Relaxed structures from a DFT study of C on N's site next to a vacancy of N in AlN (P63mc)

They can include metastable forms, forms that only their symmetry keeps from distorting, and reference structures, such as a clean host or a free molecule. Many lattices were held, and may come from another functional. Learned potentials proposed many of the starting structures, and made any amorphous part.

A supercell with the defect (80 Al, 1 C and 78 N atoms, charge +3, net moment 1 μB), relaxed in HSE06:
159
Lattice="-12.4285 0 0 6.2142 -5.3817 9.9579 -1.5536 13.4542 0" pbc="T T T"
Al -12.431 1.785 -0.001
Al -9.317 1.78 0.001
Al -6.215 1.796 0.02
Al -3.113 1.786 0.008
Al -4.661 4.485 0.004
Al -7.765 9.87 0.004
Al -4.665 9.874 0.001
Al -12.433 12.558 0.001
Al -9.318 12.562 0.01
Al -6.219 12.56 0.017
N -10.853 4.418 1.834
N -9.266 7.188 1.837
N -10.879 -0.913 1.906
N -7.753 -0.893 1.913
N -4.664 -0.898 1.919
N -1.571 -0.889 1.895
N -9.309 1.76 1.906
N -6.209 1.797 1.926
N -3.114 1.778 1.911
N 0 1.793 1.903
N -7.762 4.485 1.909
N -4.651 4.492 1.918
N -1.542 4.477 1.891
N -6.205 7.193 1.883
N -3.107 7.186 1.889
N -10.868 9.862 1.893
N -7.776 9.861 1.905
N -4.657 9.868 1.902
N -1.568 9.873 1.892
Al -10.877 0.889 2.488
Al -7.749 0.892 2.51
Al -4.667 0.887 2.511
Al -1.555 0.898 2.489
Al -9.283 3.527 2.475
Al -3.129 3.54 2.488
Al -6.206 3.579 2.508
Al 0.015 3.573 2.489
Al -10.549 6.082 2.45
Al -7.711 6.28 2.476
Al -4.705 6.286 2.485
Al -9.311 8.963 2.493
Al -6.215 8.982 2.489
Al -3.124 8.983 2.51
Al -10.849 11.706 2.489
Al -7.762 11.652 2.494
Al -4.667 11.662 2.494
Al -1.59 11.714 2.49
Al -1.892 6.084 2.638
Al -0.007 9.374 2.643
C 1.435 6.342 4.264
N -9.33 -1.81 4.383
N -6.22 -1.809 4.393
N -3.106 -1.793 4.391
N -0.01 -1.785 4.383
N -7.754 0.892 4.431
N -4.664 0.9 4.434
N -1.547 0.907 4.386
N 1.554 0.893 4.385
N -9.31 3.575 4.374
N -6.205 3.58 4.428
N -3.089 3.6 4.383
N 0.016 3.612 4.384
N -7.758 6.279 4.374
N -4.665 6.289 4.379
N -1.61 6.29 4.415
N -9.344 8.946 4.388
N -6.221 8.966 4.388
N -3.119 8.977 4.399
N -0.043 9.021 4.418
Al -7.769 -0.92 4.972
Al -4.662 -0.916 4.971
Al -1.562 -0.886 4.981
Al 1.548 -0.898 4.984
Al -9.327 1.781 4.971
Al -6.21 1.79 5.016
Al -3.091 1.8 4.971
Al 0.008 1.788 4.977
Al 1.586 4.423 5.022
Al -7.768 4.487 4.968
Al -4.645 4.498 4.97
Al -1.541 4.472 5.02
Al -9.258 7.183 5.028
Al -6.212 7.183 4.989
Al -3.161 7.209 5.029
Al -0.099 7.239 5.021
Al -7.766 9.858 4.983
Al -4.678 9.873 4.986
Al -1.612 9.909 5.031
Al 1.564 9.871 5.027
N -6.224 -3.604 6.877
N -3.111 -3.6 6.881
N -0.012 -3.578 6.904
N 3.096 -3.597 6.9
N -7.781 -0.928 6.868
N -4.656 -0.928 6.872
N -1.551 -0.896 6.877
N 1.552 -0.898 6.883
N -3.081 1.807 6.869
N 0.007 1.806 6.872
N 3.086 1.805 6.867
N -7.787 4.504 6.864
N -4.64 4.509 6.865
N -1.546 4.496 6.893
N 1.556 4.492 6.889
N -9.331 7.175 6.892
N -6.22 7.171 6.884
N -3.114 7.185 6.903
N -0.031 7.194 6.897
N -6.211 1.793 7.04
Al -7.853 0.843 7.403
Al -4.573 0.844 7.399
Al -6.212 3.689 7.403
Al -6.22 -1.815 7.455
Al -3.09 -1.815 7.462
Al -0.002 -1.785 7.487
Al 3.09 -1.807 7.483
Al -1.531 0.894 7.457
Al 1.541 0.895 7.467
Al -3.098 3.6 7.465
Al 0 3.591 7.482
Al 3.106 3.593 7.476
Al -7.775 6.29 7.484
Al -4.662 6.296 7.487
Al -1.565 6.286 7.502
Al 1.53 6.291 7.474
Al -6.218 8.967 7.475
Al -3.114 8.976 7.496
Al -0.018 8.978 7.504
Al 3.1 8.972 7.489
Al -6.211 1.793 9.231
N -4.632 0.879 9.346
N 4.641 0.882 9.337
N -6.215 3.615 9.337
N -4.662 -4.487 9.375
N -1.549 -4.486 9.386
N 1.548 -4.483 9.392
N 4.656 -4.484 9.379
N -6.22 -1.8 9.356
N -3.091 -1.807 9.36
N 0.006 -1.793 9.385
N 3.107 -1.795 9.384
N -1.538 0.891 9.354
N 1.56 0.897 9.37
N -3.11 3.594 9.361
N 0.001 3.592 9.372
N 3.11 3.588 9.372
N -7.773 6.278 9.377
N -4.662 6.279 9.384
N -1.557 6.279 9.389
N 1.544 6.281 9.369
Al -4.654 -0.935 9.897
Al 4.665 -0.908 9.934
Al -3.076 1.804 9.9
Al 0.007 1.8 9.94
Al 3.104 1.799 9.936
Al -4.654 4.487 9.939
Al 4.652 4.489 9.942
Al -1.545 -0.901 9.951
Al 3.094 7.177 9.955
